Relaxed point defects in GeSeS (P21/c)

Each is one defect in a periodic cell, named by the atoms that it adds and removes. Nearby atoms may have rearranged, and its site needn't be the most stable one. Unless it was free, the lattice is the bulk crystal's, which may come from another functional.

Cl in place of one S atom (ClGe16S15Se16, charge -1), loosely relaxed in r2SCAN+rVV10:
48
Lattice="5.0527 -8.4345 6.0115 5.0527 8.4345 6.0115 -2.3062 0 11.754" pbc="T T T"
Cl 1.497 1.521 3.465
Ge 4.398 -1.162 5.247
S 3.396 5.347 5.839
S 3.513 -3.063 6.017
Se 0.45 -0.806 5.966
Se 3.515 0.922 5.979
Ge 5.002 -7.306 7.096
Ge 3.858 5.378 8.008
Ge 3.909 -3.055 8.211
Se 2.932 3.315 8.78
Se 6.067 5.094 8.836
Se 3.131 -5.204 8.915
S 2.838 -1.238 8.922
S 6.099 1.157 8.893
S -0.291 1.158 8.962
Se 6.113 -3.191 9.12
Ge 5.14 3.043 9.612
Ge 5.254 -5.204 9.996
Ge 3.358 7.318 11.004
Ge 3.16 -1.2 11.138
Se 8.222 0.811 11.394
S 2.498 5.385 11.69
Se 5.408 -0.955 11.838
Se 2.293 0.902 11.825
S 5.462 3.042 11.822
S 2.214 -3.062 11.895
Se -0.992 -0.907 11.973
S 5.36 -5.232 12.204
Ge 4.548 1.138 12.544
Ge 4.492 -7.223 12.774
Ge 2.882 5.367 13.895
Ge 2.615 -3.074 14.098
Se 1.91 3.312 14.556
S 4.987 1.113 14.738
Se 1.664 -5.131 14.787
S 1.674 -1.171 14.817
S 8.076 -1.112 14.802
Se 5.065 5.052 14.785
Se 4.773 -3.32 15.043
Ge 4.073 3.006 15.469
Ge 3.817 -5.401 15.807
Ge 2.059 7.264 16.86
Se 7.421 0.927 17.744
S 4.355 3.054 17.679
Se 4.327 -0.912 17.757
S 4.069 -5.516 17.95
Ge 3.437 1.178 18.465
S 6.953 -1.235 20.625

Cl in place of one S atom (ClGe16S15Se16, atomic moments summing to 0.7 μB), loosely relaxed in r2SCAN+rVV10:
48
Lattice="5.0527 -8.4345 6.0115 5.0527 8.4345 6.0115 -2.3062 0 11.754" pbc="T T T"
Cl 1.331 1.403 3.279
Ge 4.393 -1.166 5.231
Se 3.495 0.917 5.946
S 3.437 5.344 5.911
S 3.493 -3.069 5.981
Se 0.447 -0.843 5.963
Ge 5.223 -7.19 6.792
Ge 3.852 5.397 8.102
Ge 3.905 -3.08 8.169
Se 2.902 3.339 8.83
Se 3.113 -5.239 8.862
S 2.87 -1.247 8.894
S 6.031 1.144 8.937
S -0.218 1.181 8.931
Se 6.051 5.095 8.948
Se 6.112 -3.246 9.07
Ge 5.104 3.037 9.666
Ge 5.22 -5.243 9.937
Ge 3.188 -1.195 11.107
Ge 3.327 7.305 11.059
Se 8.273 0.851 11.498
S 2.223 -3.057 11.85
Se 2.309 0.9 11.802
S 2.449 5.382 11.758
Se 5.405 -0.968 11.902
S 5.452 3.03 11.87
Se -0.951 -0.821 11.986
S 5.431 -5.287 12.126
Ge 4.535 1.131 12.597
Ge 4.522 -7.248 12.74
Ge 2.615 -3.046 14.048
Ge 2.838 5.351 13.958
Se 1.869 3.3 14.64
Se 1.695 -5.123 14.735
S 1.684 -1.157 14.794
S 4.96 1.109 14.79
Se 4.801 -3.285 14.946
S 8.063 -1.095 14.856
Se 5.02 5.063 14.85
Ge 4.049 3.002 15.529
Ge 3.871 -5.365 15.667
Ge 2.051 7.236 16.91
S 4.35 3.032 17.737
Se 4.304 -0.929 17.795
Se 7.416 0.924 17.8
S 4.154 -5.395 17.855
Ge 3.404 1.161 18.493
S 6.934 -1.22 20.697

Cl in place of one S atom (ClGe32S31Se32, charge +1), relaxed in r2SCAN+rVV10:
96
Lattice="2.3062 8.4345 -11.754 -2.3062 8.4345 11.754 12.4117 8.4345 0.2689" pbc="T T T"
Cl 3.233 9.713 -8.874
Se 6.379 11.737 -8.759
Se 9.497 13.567 -8.593
S 12.567 15.709 -8.604
Ge 8.584 11.48 -7.904
Ge 6.716 15.701 -6.515
Ge 12.916 15.701 -6.402
Se 2.724 7.521 -5.847
Se 5.81 9.34 -5.826
S 2.812 11.438 -5.808
S 5.788 13.811 -5.781
S 8.935 11.49 -5.702
S 11.986 13.823 -5.652
Se 8.917 15.955 -5.658
Se 12.008 17.797 -5.703
Ge 1.783 9.557 -5.087
Ge 8.012 9.598 -4.972
Ge 6.141 13.818 -3.577
Ge 12.345 13.85 -3.45
Se 2.146 5.171 -2.869
S 2.174 9.585 -2.899
Se 5.221 11.736 -2.878
Se 2.139 13.55 -2.859
S 5.209 7.269 -2.843
S 8.357 9.593 -2.767
Se 11.444 11.751 -2.771
S 5.208 15.703 -2.841
S 8.355 18.028 -2.765
Se 11.428 20.155 -2.759
Se 8.343 13.566 -2.72
S 11.398 15.725 -2.713
Ge 1.24 3.084 -2.218
Ge 1.214 11.467 -2.162
Ge 7.427 11.48 -2.033
Ge 7.422 19.914 -2.03
Ge 5.562 7.263 -0.642
Ge 5.569 15.699 -0.64
Ge 11.76 15.716 -0.512
Ge 11.744 24.065 -0.513
S 1.586 3.074 0.02
S 1.576 11.47 0.036
Se 4.65 17.785 0.042
S 4.637 5.373 0.098
Se 1.544 7.503 0.101
Se 4.638 9.343 0.051
Se 10.832 9.327 0.145
S 4.622 13.819 0.096
Se 1.56 15.929 0.085
Se 7.76 7.518 0.232
S 7.78 11.484 0.173
S 10.822 13.815 0.211
Se 7.768 15.953 0.223
Se 10.837 17.786 0.19
S 7.776 19.925 0.174
S 10.818 22.205 0.242
Ge 0.639 1.162 0.539
Ge 0.628 9.596 0.784
Ge 6.835 9.603 0.912
Ge 6.85 18.038 0.909
Ge 4.993 5.388 2.301
Ge 4.984 13.823 2.297
Ge 11.146 13.861 2.4
Ge 11.186 22.236 2.448
Se 0.963 5.176 3.006
S 4.045 7.265 3.036
S 0.998 9.591 2.982
Se 4.061 11.741 2.99
Se 0.978 13.561 3.022
S 4.063 15.712 3.04
S 7.2 9.606 3.113
Se 10.238 11.747 3.142
S 7.205 18.028 3.112
Se 10.266 20.16 3.138
Se 7.185 13.568 3.161
S 10.231 15.727 3.174
Ge 0.062 11.474 3.715
Ge -0.053 3.254 3.851
Ge 6.258 11.487 3.855
Ge 4.427 15.692 5.242
Ge 10.611 15.703 5.382
Se 3.49 9.349 5.926
S 0.424 11.492 5.916
Se 0.401 7.521 5.966
S 3.485 13.811 5.974
S 6.627 11.488 6.054
S 9.681 13.806 6.102
Se 6.628 15.949 6.1
Se 9.69 17.781 6.067
Ge -0.513 9.608 6.64
Ge 5.69 9.602 6.788
Ge 3.838 13.816 8.177
Ge 10.045 13.797 8.303
S -0.143 9.619 8.846
Se 2.916 11.733 8.863
Se 6.038 13.564 9.037
S 9.118 15.691 9.047

Cl in place of one S atom (ClGe16S15Se16, charge +1), relaxed in HSE06:
48
Lattice="5.0527 -8.4345 6.0115 5.0527 8.4345 6.0115 -2.3062 0 11.754" pbc="T T T"
Cl 0.906 1.293 2.849
Ge 4.391 7.19 5.241
Se 0.416 -0.889 5.873
S 3.479 -3.054 5.969
Se 3.498 0.879 5.959
S 3.485 5.342 6.018
Ge 5.686 1.161 6.8
Ge 3.802 -3.002 8.151
Ge 3.841 5.381 8.218
S -0.119 1.184 8.823
Se 2.88 -5.078 8.902
S 2.897 -1.147 8.933
Se 2.916 3.324 8.905
Se 6.012 -3.289 8.999
S 6.049 1.174 8.991
Se 6.029 5.105 9.05
Ge 5.108 3.038 9.737
Ge 4.997 -5.192 9.839
Ge 3.275 -1.159 11.127
Ge 3.254 7.26 11.113
Se -0.754 -0.927 11.814
Se 2.345 0.893 11.834
S 5.557 -5.449 11.925
S 2.356 -3.036 11.869
Se 8.528 0.857 11.921
S 5.464 3.042 11.931
S 2.351 5.383 11.872
Se 5.458 -0.887 11.974
Ge 4.536 -7.308 12.653
Ge 4.533 1.175 12.675
Ge 2.705 -3.019 14.062
Ge 2.71 5.373 14.062
Se 1.787 -5.096 14.733
S 1.762 -1.16 14.812
Se 1.773 3.318 14.753
Se 4.904 -3.307 14.885
S 7.95 -1.171 14.934
S 4.901 1.175 14.865
Se 4.883 5.103 14.943
Ge 3.982 -5.371 15.53
Ge 3.953 3.032 15.617
Ge 2.117 -1.171 17.003
S 4.327 -5.389 17.752
Se 7.401 0.896 17.842
S 4.309 3.03 17.806
Se 4.297 -0.909 17.862
Ge 3.378 -7.28 18.287
S 6.806 -1.199 20.821

Cl in place of one S atom (ClGe16S15Se16, atomic moments summing to 0.7 μB), relaxed in HSE06:
48
Lattice="5.0527 -8.4345 6.0115 5.0527 8.4345 6.0115 -2.3062 0 11.754" pbc="T T T"
Cl 1.314 1.435 3.265
Ge 4.404 -1.173 5.248
Se 3.497 0.894 5.949
S 3.452 5.36 5.939
S 3.51 -3.062 6.008
Se 0.442 -0.831 5.967
Ge 5.235 -7.202 6.754
Ge 3.858 5.403 8.121
Ge 3.911 -3.083 8.188
Se 2.901 3.357 8.833
Se 3.113 -5.229 8.867
S 2.882 -1.265 8.922
S -0.223 1.189 8.899
S 6.028 1.163 8.919
Se 6.047 5.084 8.944
Se 6.108 -3.247 9.073
Ge 5.094 3.039 9.649
Ge 5.209 -5.235 9.929
Ge 3.199 -1.196 11.124
Ge 3.335 7.299 11.074
Se 8.278 0.834 11.504
Se 2.309 0.882 11.813
S 5.436 3.015 11.845
S 2.458 5.393 11.781
S 2.241 -3.042 11.881
Se 5.408 -0.949 11.897
Se -0.948 -0.822 11.976
S 5.416 -5.294 12.109
Ge 4.525 1.133 12.585
Ge 4.514 -7.245 12.721
Ge 2.837 5.356 13.973
Ge 2.626 -3.043 14.07
Se 1.875 3.309 14.634
Se 1.699 -5.11 14.737
S 1.688 -1.174 14.821
S 4.947 1.127 14.769
Se 5.01 5.044 14.838
Se 4.803 -3.297 14.941
S 8.062 -1.11 14.882
Ge 4.037 3.002 15.521
Ge 3.869 -5.369 15.635
Ge 2.061 7.233 16.919
S 4.341 3.019 17.72
S 4.141 -5.409 17.815
Se 4.305 -0.907 17.791
Se 7.418 0.907 17.798
Ge 3.395 1.165 18.483
S 6.932 -1.229 20.716

Cl in place of one S atom (ClGe16S15Se16, charge -1), relaxed in HSE06:
48
Lattice="5.0527 -8.4345 6.0115 5.0527 8.4345 6.0115 -2.3062 0 11.754" pbc="T T T"
Cl 1.493 1.557 3.46
Ge 4.412 -1.168 5.26
S 3.407 5.357 5.867
S 3.529 -3.049 6.045
Se 0.44 -0.786 5.968
Se 3.517 0.897 5.982
Ge 4.996 -7.307 7.074
Ge 3.864 5.389 8.026
Ge 3.914 -3.064 8.23
Se 2.928 3.339 8.778
Se 6.058 5.082 8.847
Se 3.135 -5.201 8.934
S -0.288 1.166 8.927
S 6.086 1.177 8.874
S 2.854 -1.26 8.955
Se 6.106 -3.192 9.122
Ge 5.122 3.045 9.596
Ge 5.249 -5.199 9.99
Ge 3.363 7.313 11.018
Ge 3.171 -1.2 11.161
Se 8.231 0.798 11.383
S 2.519 5.389 11.709
Se 5.409 -0.934 11.838
Se 2.292 0.887 11.842
S 5.446 3.023 11.795
S 2.228 -3.05 11.92
Se -1 -0.89 11.97
S 5.34 -5.234 12.187
Ge 4.536 1.14 12.539
Ge 4.479 -7.215 12.753
Ge 2.888 5.363 13.905
Ge 2.626 -3.068 14.111
Se 1.921 3.313 14.549
S 4.981 1.128 14.721
Se 1.673 -5.114 14.779
S 1.682 -1.185 14.841
S 8.076 -1.122 14.827
Se 5.061 5.035 14.776
Se 4.774 -3.329 15.032
Ge 4.068 3.005 15.458
Ge 3.818 -5.405 15.769
Ge 2.062 7.259 16.875
Se 4.331 -0.895 17.75
Se 7.42 0.91 17.741
S 4.351 3.036 17.66
S 4.053 -5.534 17.901
Ge 3.431 1.178 18.45
S 6.955 -1.261 20.65

As in place of one Ge atom (AsGe15S16Se16, charge -1), relaxed in r2SCAN+rVV10:
48
Lattice="5.0527 -8.4345 6.0115 5.0527 8.4345 6.0115 -2.3062 0 11.754" pbc="T T T"
S 1.485 1.291 3.203
Ge 4.393 -1.165 5.238
Se 3.472 0.94 5.876
S 3.449 5.402 5.888
S 3.534 -3.066 6.033
Se 0.445 -0.848 6.015
As 5.177 -7.216 7.165
Ge 3.873 5.415 8.07
Ge 3.982 -3.099 8.229
Se 2.916 3.347 8.786
Se 3.199 -5.243 8.887
S 2.895 -1.279 8.934
S 6.05 1.151 8.92
Se 6.06 5.095 8.948
S -0.249 1.147 8.965
Se 6.166 -3.242 9.133
Ge 5.103 3.034 9.655
Ge 5.403 -5.395 9.885
Ge 3.348 7.33 11.061
Ge 3.188 -1.234 11.15
Ge 9.366 -1.078 11.16
Se 8.214 0.91 11.409
S 2.446 5.415 11.744
Se 2.293 0.865 11.821
S 2.231 -3.104 11.885
Se 5.411 -0.971 11.916
S 5.406 3.045 11.864
S 5.463 -5.284 12.118
Se -1.014 -0.776 12.077
Ge 4.526 1.126 12.59
Ge 4.55 -7.217 12.76
Ge 2.844 5.39 13.952
Ge 2.596 -3.118 14.095
Se 1.851 3.343 14.618
Se 1.629 -5.175 14.794
S 1.682 -1.208 14.802
S 4.931 1.121 14.787
Se 5.034 5.063 14.824
S 8.089 -1.077 14.85
Se 4.752 -3.38 15.057
Ge 4.027 3.025 15.511
Ge 3.783 -5.456 15.774
S 4.326 3.063 17.72
Se 4.302 -0.881 17.783
Se 7.448 0.953 17.79
S 4.116 -5.509 17.955
Ge 3.365 1.194 18.483
S 6.964 -1.177 20.679

As in place of one Ge atom (AsGe15S16Se16, atomic moments summing to 0.7 μB), relaxed in r2SCAN+rVV10:
48
Lattice="5.0527 -8.4345 6.0115 5.0527 8.4345 6.0115 -2.3062 0 11.754" pbc="T T T"
S 1.258 1.256 3.057
Se 0.446 -0.892 5.939
Se 3.478 0.9 5.934
S 3.495 5.348 5.939
S 3.523 -3.078 5.991
As 5.428 -7.168 6.942
Ge 3.853 5.397 8.139
Ge 3.9 -3.07 8.19
Se 2.91 3.33 8.85
Se 3.059 -5.194 8.863
S 2.883 -1.221 8.912
S -0.16 1.142 8.88
S 6.037 1.163 8.954
Se 6.052 5.116 8.998
Se 6.097 -3.264 9.073
Ge 5.11 3.048 9.697
Ge 5.242 -5.36 9.804
Ge 3.228 -1.188 11.116
Ge 3.303 7.287 11.083
Ge 9.354 -1.142 11.212
Se 8.207 0.85 11.71
Se 2.322 0.894 11.825
S 2.385 5.394 11.815
S 2.294 -3.068 11.864
Se 5.447 -0.923 11.924
Se -0.92 -0.784 11.941
S 5.44 3.063 11.902
S 5.491 -5.344 12.014
Ge 4.536 1.16 12.633
Ge 4.568 -7.263 12.683
Ge 2.746 5.4 14.019
Ge 2.671 -3.067 14.065
Se 1.74 -5.145 14.75
Se 1.805 3.327 14.691
S 1.736 -1.181 14.795
S 4.933 1.159 14.829
Se 4.863 -3.328 14.949
S 8.016 -1.123 14.884
Se 4.936 5.124 14.896
Ge 3.931 -5.417 15.623
Ge 3.996 3.045 15.563
Ge 2.105 -1.176 16.994
S 4.289 -5.424 17.827
Se 4.312 -0.898 17.811
Se 7.43 0.922 17.816
S 4.32 3.058 17.769
Ge 3.382 1.177 18.508
S 6.842 -1.158 20.747

As in place of one Ge atom (AsGe31S32Se32, charge +1), relaxed in r2SCAN+rVV10:
96
Lattice="2.3062 8.4345 -11.754 -2.3062 8.4345 11.754 12.4117 8.4345 0.2689" pbc="T T T"
S 3.297 9.567 -8.84
Se 6.375 11.731 -8.772
Se 9.495 13.56 -8.596
S 12.536 15.693 -8.591
Ge 2.354 11.507 -8.065
Ge 8.577 11.476 -7.91
Ge 6.711 15.696 -6.519
Ge 12.901 15.702 -6.386
S 2.776 11.453 -5.885
Se 2.701 7.533 -5.823
Se 5.786 9.338 -5.829
S 5.777 13.809 -5.787
S 8.925 11.485 -5.706
S 11.989 13.806 -5.652
Se 8.911 15.948 -5.658
Se 11.984 17.789 -5.704
Ge 1.772 9.605 -5.117
Ge 7.991 9.599 -4.977
Ge 6.133 13.818 -3.586
Ge 12.321 13.817 -3.449
S 2.153 9.638 -2.921
Se 5.206 11.739 -2.888
Se 2.102 5.103 -2.805
S 5.188 7.26 -2.849
S 8.324 9.585 -2.769
Se 11.394 11.708 -2.808
Se 2.084 13.614 -2.819
S 5.207 15.707 -2.846
S 8.354 18.026 -2.77
Se 11.392 20.175 -2.757
Se 8.333 13.562 -2.72
S 11.398 15.704 -2.727
Ge 1.174 2.998 -2.254
Ge 1.18 11.496 -2.159
Ge 7.405 11.481 -2.036
Ge 7.416 19.909 -2.037
Ge 5.557 7.262 -0.652
Ge 5.568 15.696 -0.646
Ge 11.767 15.696 -0.526
Ge 11.688 24.08 -0.541
S 1.509 3.003 0.008
Se 4.628 9.338 0.048
S 1.56 11.477 0.034
Se 1.525 15.948 0.015
Se 4.647 17.78 0.042
S 4.645 5.369 0.095
Se 1.555 7.506 0.067
S 4.601 13.826 0.093
Se 7.763 7.527 0.229
Se 10.809 9.333 0.204
S 7.783 11.476 0.166
S 10.83 13.801 0.193
Se 7.766 15.954 0.212
Se 10.841 17.769 0.171
S 7.777 19.922 0.166
S 10.806 22.211 0.235
As 0.61 1.14 0.745
Ge 0.63 9.585 0.763
Ge 6.822 9.606 0.913
Ge 6.852 18.036 0.908
Ge 4.99 5.385 2.301
Ge 4.98 13.821 2.296
Ge 11.188 13.811 2.389
Ge 11.17 22.236 2.451
Se 0.994 5.114 2.963
S 4.044 7.264 3.031
S 0.997 9.584 2.963
Se 4.058 11.737 2.98
Se 0.962 13.564 3.024
S 4.054 15.709 3.035
S 7.188 9.603 3.111
Se 10.274 11.707 3.077
S 10.259 15.682 3.149
S 7.201 18.023 3.11
Se 10.264 20.147 3.116
Se 7.179 13.569 3.157
Ge 0.06 11.465 3.698
Ge 6.254 11.488 3.851
Ge 4.405 15.691 5.239
Ge 10.625 15.672 5.353
Se 0.417 7.498 5.934
Se 3.485 9.346 5.918
S 0.421 11.477 5.9
S 3.464 13.807 5.966
Se 9.702 17.755 6.034
S 6.615 11.488 6.051
S 9.681 13.791 6.093
Se 6.607 15.95 6.093
Ge -0.504 9.579 6.606
Ge 5.684 9.598 6.782
Ge 3.82 13.809 8.168
Ge 10 13.818 8.296
S -0.158 9.563 8.822
Se 2.907 11.722 8.859
Se 6.019 13.565 9.03
S 9.043 15.709 9.03

As in place of one Ge atom (AsGe15S16Se16, charge +1), relaxed in HSE06:
48
Lattice="5.0527 -8.4345 6.0115 5.0527 8.4345 6.0115 -2.3062 0 11.754" pbc="T T T"
S 0.992 1.14 2.88
Ge 4.335 7.198 5.219
Se 0.432 -0.886 5.848
S 3.494 -3.043 5.975
Se 3.495 0.883 5.967
S 3.491 5.333 6.013
As 5.664 -7.297 6.742
Ge 5.68 1.17 6.812
Ge 3.855 -3.038 8.161
Ge 3.831 5.375 8.22
S -0.129 1.148 8.778
Se 2.924 -5.103 8.861
S 2.958 -1.167 8.94
Se 2.92 3.313 8.907
Se 6.061 -3.356 8.959
S 6.05 1.182 9.005
Se 6.019 5.121 9.06
Ge 5.105 -5.373 9.68
Ge 5.109 3.047 9.748
Ge 3.333 -1.155 11.128
Ge 3.263 7.26 11.111
Se -0.78 -0.879 11.717
S 5.534 -5.427 11.848
Se 2.372 0.892 11.823
S 2.413 -3.031 11.875
S 5.479 3.066 11.941
S 2.371 5.382 11.888
Se 5.504 -0.85 12.019
Se 8.516 0.851 12.011
Ge 4.561 -7.281 12.592
Ge 4.542 1.206 12.696
Ge 2.707 -3.023 14.076
Ge 2.67 5.411 14.082
Se 1.744 -5.107 14.685
S 1.775 -1.159 14.813
Se 1.753 3.341 14.754
S 7.905 -1.202 14.939
S 4.897 1.234 14.886
Se 4.878 -3.367 14.96
Se 4.824 5.191 15.03
Ge 3.92 -5.448 15.487
Ge 3.927 3.078 15.643
Ge 2.123 -1.165 17.009
S 4.232 -5.455 17.737
Se 7.407 0.889 17.828
S 4.285 3.052 17.829
Se 4.305 -0.885 17.856
S 6.723 -1.166 20.812

As in place of one Ge atom (AsGe15S16Se16, atomic moments summing to 0.6 μB), relaxed in HSE06:
48
Lattice="5.0527 -8.4345 6.0115 5.0527 8.4345 6.0115 -2.3062 0 11.754" pbc="T T T"
S 1.245 1.279 3.026
Se 0.444 -0.873 5.933
Se 3.485 0.883 5.935
S 3.537 -3.063 6.02
S 3.503 5.364 5.965
As 5.426 -7.161 6.924
Ge 3.904 -3.071 8.211
Ge 3.86 5.403 8.155
Se 2.911 3.35 8.848
Se 3.055 -5.186 8.86
S 2.891 -1.237 8.942
S -0.167 1.156 8.854
S 6.036 1.171 8.937
Se 6.045 5.1 8.997
Se 6.093 -3.272 9.072
Ge 5.1 3.042 9.676
Ge 5.228 -5.358 9.783
Ge 3.235 -1.193 11.137
Ge 3.312 7.284 11.096
Ge 9.364 -1.142 11.231
Se 8.224 0.842 11.71
Se 2.321 0.877 11.83
S 2.4 5.406 11.839
S 2.297 -3.055 11.893
Se 5.444 -0.907 11.915
Se -0.923 -0.758 11.941
S 5.432 3.039 11.871
S 5.48 -5.36 11.983
Ge 4.526 1.158 12.619
Ge 4.559 -7.261 12.667
Ge 2.757 5.4 14.035
Ge 2.674 -3.063 14.083
Se 1.81 3.338 14.69
Se 1.744 -5.132 14.756
S 1.737 -1.194 14.821
S 4.922 1.178 14.805
Se 4.855 -3.348 14.944
S 8.019 -1.134 14.908
Se 4.939 5.107 14.887
Ge 3.923 -5.423 15.609
Ge 3.988 3.046 15.551
Ge 2.117 -1.179 17.009
S 4.308 3.043 17.748
S 4.284 -5.439 17.803
Se 4.314 -0.881 17.812
Se 7.433 0.907 17.812
Ge 3.376 1.179 18.499
S 6.852 -1.178 20.776

As in place of one Ge atom (AsGe15S16Se16, charge -1), relaxed in HSE06:
48
Lattice="5.0527 -8.4345 6.0115 5.0527 8.4345 6.0115 -2.3062 0 11.754" pbc="T T T"
S 1.475 1.323 3.169
Ge 4.405 -1.169 5.252
Se 3.478 0.921 5.881
S 3.47 5.413 5.915
Se 0.444 -0.834 6.013
S 3.556 -3.05 6.064
As 5.171 -7.207 7.139
Ge 3.875 5.423 8.089
Ge 3.984 -3.108 8.254
Se 2.913 3.369 8.79
Se 3.193 -5.239 8.896
S -0.259 1.157 8.927
S 6.035 1.164 8.9
Se 6.052 5.084 8.941
S 2.907 -1.298 8.968
Se 6.161 -3.247 9.139
Ge 5.092 3.035 9.635
Ge 5.388 -5.392 9.862
Ge 3.357 7.325 11.075
Ge 3.201 -1.235 11.172
Ge 9.365 -1.076 11.176
Se 8.219 0.899 11.398
Se 2.296 0.848 11.838
S 5.398 3.022 11.833
S 2.469 5.421 11.772
S 2.243 -3.086 11.923
Se 5.419 -0.95 11.903
S 5.44 -5.293 12.087
Se -1.034 -0.761 12.091
Ge 4.52 1.125 12.579
Ge 4.539 -7.216 12.734
Ge 2.854 5.389 13.97
Ge 2.606 -3.107 14.121
Se 1.862 3.345 14.613
Se 1.64 -5.155 14.794
S 1.685 -1.212 14.826
S 4.926 1.137 14.766
Se 5.037 5.042 14.809
S 8.089 -1.089 14.877
Se 4.751 -3.397 15.055
Ge 4.023 3.023 15.498
Ge 3.78 -5.463 15.752
S 4.313 3.043 17.7
Se 4.306 -0.866 17.777
Se 7.444 0.933 17.788
S 4.102 -5.517 17.924
Ge 3.359 1.19 18.47
S 6.971 -1.196 20.705

P in place of one Ge atom (Ge15PS16Se16, charge -1), loosely relaxed in r2SCAN+rVV10:
48
Lattice="5.0527 -8.4345 6.0115 5.0527 8.4345 6.0115 -2.3062 0 11.754" pbc="T T T"
S 1.461 1.289 3.037
Se 3.46 0.933 5.852
S 3.479 5.452 5.899
S 3.549 -3.064 6.016
Se 0.45 -0.845 5.964
Ge 5.655 1.211 6.729
P 5.316 -7.187 7.147
Ge 3.868 5.44 8.086
Ge 3.974 -3.095 8.215
Se 3.18 -5.245 8.833
Se 2.924 3.36 8.785
S 2.912 -1.265 8.931
S -0.225 1.14 8.943
S 6.059 1.174 8.918
Se 6.057 5.127 8.966
Se 6.16 -3.248 9.119
Ge 5.11 3.054 9.658
Ge 5.368 -5.402 9.82
Ge 3.219 -1.225 11.147
Ge 3.326 7.336 11.067
Ge 9.351 -0.999 11.192
Se 8.238 0.993 11.421
Se 2.315 0.871 11.819
S 2.423 5.431 11.776
S 2.268 -3.102 11.876
Se 5.439 -0.947 11.918
S 5.404 3.076 11.867
S 5.512 -5.322 12.052
Se -1.019 -0.683 12.136
Ge 4.546 1.148 12.591
Ge 4.564 -7.225 12.736
Ge 2.828 5.421 13.984
Ge 2.613 -3.128 14.092
Se 1.853 3.359 14.637
Se 1.626 -5.181 14.794
S 1.714 -1.206 14.786
S 4.941 1.142 14.791
Se 5.026 5.091 14.838
S 8.052 -1.073 14.865
Se 4.761 -3.412 15.069
Ge 4.032 3.044 15.516
Ge 3.775 -5.487 15.767
Ge 2.1 -1.162 16.979
S 4.319 3.077 17.725
Se 4.304 -0.861 17.791
Se 7.447 0.968 17.803
S 4.122 -5.571 17.965
S 6.951 -1.142 20.71

P in place of one Ge atom (Ge15PS16Se16, atomic moments summing to 0.6 μB), relaxed in r2SCAN+rVV10:
48
Lattice="5.0527 -8.4345 6.0115 5.0527 8.4345 6.0115 -2.3062 0 11.754" pbc="T T T"
S 1.264 1.249 2.912
Se 0.448 -0.877 5.895
Se 3.483 0.913 5.927
S 3.514 5.399 5.949
S 3.515 -3.066 5.985
P 5.533 -7.209 6.929
Ge 3.889 -3.063 8.185
Ge 3.848 5.417 8.154
Se 3.034 -5.184 8.843
Se 2.916 3.341 8.849
S 2.894 -1.209 8.922
S -0.168 1.144 8.863
Se 6.095 -3.27 9.041
S 6.051 1.172 8.962
Se 6.046 5.137 9.014
Ge 5.232 -5.373 9.733
Ge 5.115 3.056 9.698
Ge 3.249 -1.184 11.128
Ge 3.287 7.303 11.085
Ge 9.379 -1.087 11.237
Se 8.354 0.952 11.741
Se 2.341 0.902 11.823
S 2.373 5.415 11.835
S 5.54 -5.372 11.942
S 2.313 -3.069 11.872
Se 5.464 -0.923 11.932
S 5.449 3.071 11.901
Se -0.883 -0.715 11.991
Ge 4.557 1.163 12.631
Ge 4.577 -7.255 12.659
Ge 2.746 5.424 14.039
Ge 2.656 -3.069 14.078
Se 1.69 -5.144 14.742
Se 1.806 3.347 14.705
S 1.737 -1.175 14.798
S 4.928 1.169 14.833
S 7.983 -1.116 14.892
Se 4.941 5.141 14.904
Se 4.827 -3.375 15.002
Ge 3.862 -5.461 15.632
Ge 4 3.059 15.568
Ge 2.106 -1.165 16.997
Se 4.314 -0.888 17.814
Se 7.429 0.946 17.814
S 4.325 3.066 17.773
S 4.205 -5.53 17.866
Ge 3.385 1.187 18.515
S 6.85 -1.132 20.774
